Relaxed surfaces of Cs3LuH6 (P-1)

Miller indices refer to the conventional cell with roughly a = 6.9 Å, b = 7.0 Å, c = 11.9 Å, alpha = 76.1°, beta = 74.5°, gamma = 60.8°. A slab's termination, or an adsorbate's site, needn't be the most stable one. Unless it was free, the lattice is the bulk crystal's, which may come from another functional.

A (1-10) slab (18 Cs, 36 H and 6 Lu atoms), relaxed in r2SCAN with the first 24 atoms held:
60
Lattice="12.0614 0 0 -3.7197 11.5565 0 0 0 26.8458" pbc="T T F"
H 0.852 1.156 11.489
H 4.741 6.871 11.663
H 1.766 10.529 11.686
H 9.375 4.687 11.86
H -1 7.182 12.002
H 6.106 1.815 12.243
H 4.37 11.253 12.95
Cs 2.449 2.889 13.313
Lu 6.056 0.065 13.423
H -0.093 4.615 13.382
Cs 6.289 4.639 13.424
Lu -1.834 5.843 13.423
Cs 2.104 7.048 13.422
Cs -1.959 10.034 13.369
Cs 10.352 1.653 13.477
H 8.486 7.072 13.464
Cs 5.944 8.798 13.533
H 4.024 0.434 13.896
H 2.287 9.872 14.603
H 9.393 4.505 14.844
H -0.982 7 14.985
H 6.627 1.158 15.159
H 3.652 4.816 15.183
H 7.541 10.531 15.357
H 0.974 1.279 8.719
H 3.186 4.242 8.786
H 7.359 10.049 8.831
H 3.564 7.551 9.042
H 6.112 5.411 9.538
Cs 3.669 1.422 9.905
Cs 0.67 8.407 9.853
Lu 8.339 11.496 9.945
Cs 0.234 3.874 9.955
Lu 4.045 5.717 9.977
H 10.317 1.2 10.078
Cs 7.707 2.952 10.11
Cs 4.691 10.097 10.074
H -1.972 10.273 10.123
Cs 8.176 7.549 10.29
H 2.109 5.952 10.776
H 4.189 4.12 11.326
H 7.541 10.357 11.561
H 0.852 1.33 15.285
H 4.204 7.567 15.52
H 6.284 5.735 16.07
Cs 0.218 4.138 16.555
H 10.365 1.413 16.723
Cs 0.686 8.734 16.736
Cs 3.702 1.589 16.772
H -1.924 10.487 16.768
Lu 0.054 0.191 16.9
Lu 4.349 5.97 16.869
Cs 8.159 7.813 16.891
Cs 4.724 10.265 16.941
Cs 7.723 3.279 16.992
H 2.281 6.276 17.308
H 4.829 4.136 17.804
H 1.034 1.638 18.015
H 5.207 7.445 18.06
H 7.419 10.408 18.127

A (1-10) slab (30 Cs, 60 H and 10 Lu atoms), relaxed in r2SCAN with the first 36 atoms held:
100
Lattice="12.0614 0 0 -3.7197 11.5565 0 0 0 33.8386" pbc="T T F"
Cs 10.352 1.653 13.477
H 8.486 7.072 13.464
Cs 5.944 8.798 13.533
H 4.024 0.434 13.896
H 2.287 9.872 14.603
H 9.393 4.505 14.844
H -0.982 7 14.985
H 6.627 1.158 15.159
H 3.652 4.816 15.183
H 7.541 10.531 15.357
H 0.886 1.468 15.498
H 4.272 7.658 15.74
H 6.255 5.54 16.446
Cs 0.615 8.732 16.809
Lu 0.051 0.13 16.919
Cs 3.989 1.334 16.918
Cs -0.073 4.321 16.865
Lu 4.222 5.909 16.919
H -1.927 10.458 16.879
Cs 4.455 10.483 16.92
H 10.372 1.359 16.96
Cs 7.83 3.085 17.029
Cs 8.518 7.496 16.974
H 2.189 6.277 17.392
H 4.172 4.159 18.099
H 7.559 10.349 18.34
H 0.903 1.286 18.482
H 4.793 7.001 18.656
H 1.818 10.66 18.679
H 9.427 4.818 18.853
H -0.948 7.312 18.995
H 6.158 1.945 19.236
H 4.421 11.383 19.943
Cs 2.5 3.019 20.305
H -0.041 4.745 20.375
Cs -1.907 10.165 20.361
H 0.985 1.339 8.814
H 3.172 4.24 8.896
H 3.609 7.555 8.86
H 7.395 10.078 8.862
H 6.049 5.251 9.72
Cs 0.623 8.531 9.798
Cs 3.661 1.51 10.049
Lu 3.994 5.815 9.98
Cs 4.685 10.066 10.046
Lu -3.707 11.52 10.008
Cs 7.795 2.854 10.114
Cs 0.291 3.955 10.11
H 10.339 1.213 10.171
H -1.953 10.316 10.201
Cs 8.124 7.528 10.298
H 2.068 6.232 10.696
H 4.82 7.147 11.453
H 0.848 1.149 11.587
H 3.868 4.47 11.582
H 7.553 10.372 11.616
H 1.803 10.627 11.583
H 9.319 4.678 11.865
H -1.055 7.121 11.926
H 6.071 1.847 12.256
H 4.339 11.276 12.929
Lu 6.043 0.07 13.409
H -0.129 4.602 13.395
Cs 6.248 4.701 13.404
Lu -1.844 5.836 13.418
Cs -1.955 10.053 13.405
Cs 2.408 2.862 13.488
Cs 2.134 6.973 13.49
Cs 6.311 4.845 20.348
Lu 6.121 0.191 20.43
Cs 10.4 1.765 20.433
Lu -1.772 5.981 20.421
Cs 2.197 7.116 20.435
H 8.574 7.215 20.443
Cs 6.036 8.955 20.35
H 4.106 0.541 20.909
H 2.374 9.971 21.583
H 9.499 4.696 21.913
H -0.874 7.139 21.973
H 0.892 1.446 22.222
H 6.642 1.19 22.256
H 4.577 7.347 22.257
H 7.596 10.668 22.251
H 3.625 4.67 22.385
H 6.377 5.585 23.143
Cs 0.32 4.289 23.54
H 10.398 1.501 23.637
Cs 8.153 7.862 23.729
Cs 0.649 8.963 23.725
H -1.894 10.604 23.667
Lu 0.09 0.297 23.831
Cs 3.76 1.751 23.793
Cs 4.783 10.307 23.789
Lu 4.451 6.002 23.859
Cs 7.822 3.286 24.041
H 2.396 6.567 24.119
H 5.272 7.577 24.942
H 1.049 1.739 24.977
H 4.836 4.262 24.979
H 7.46 10.479 25.025
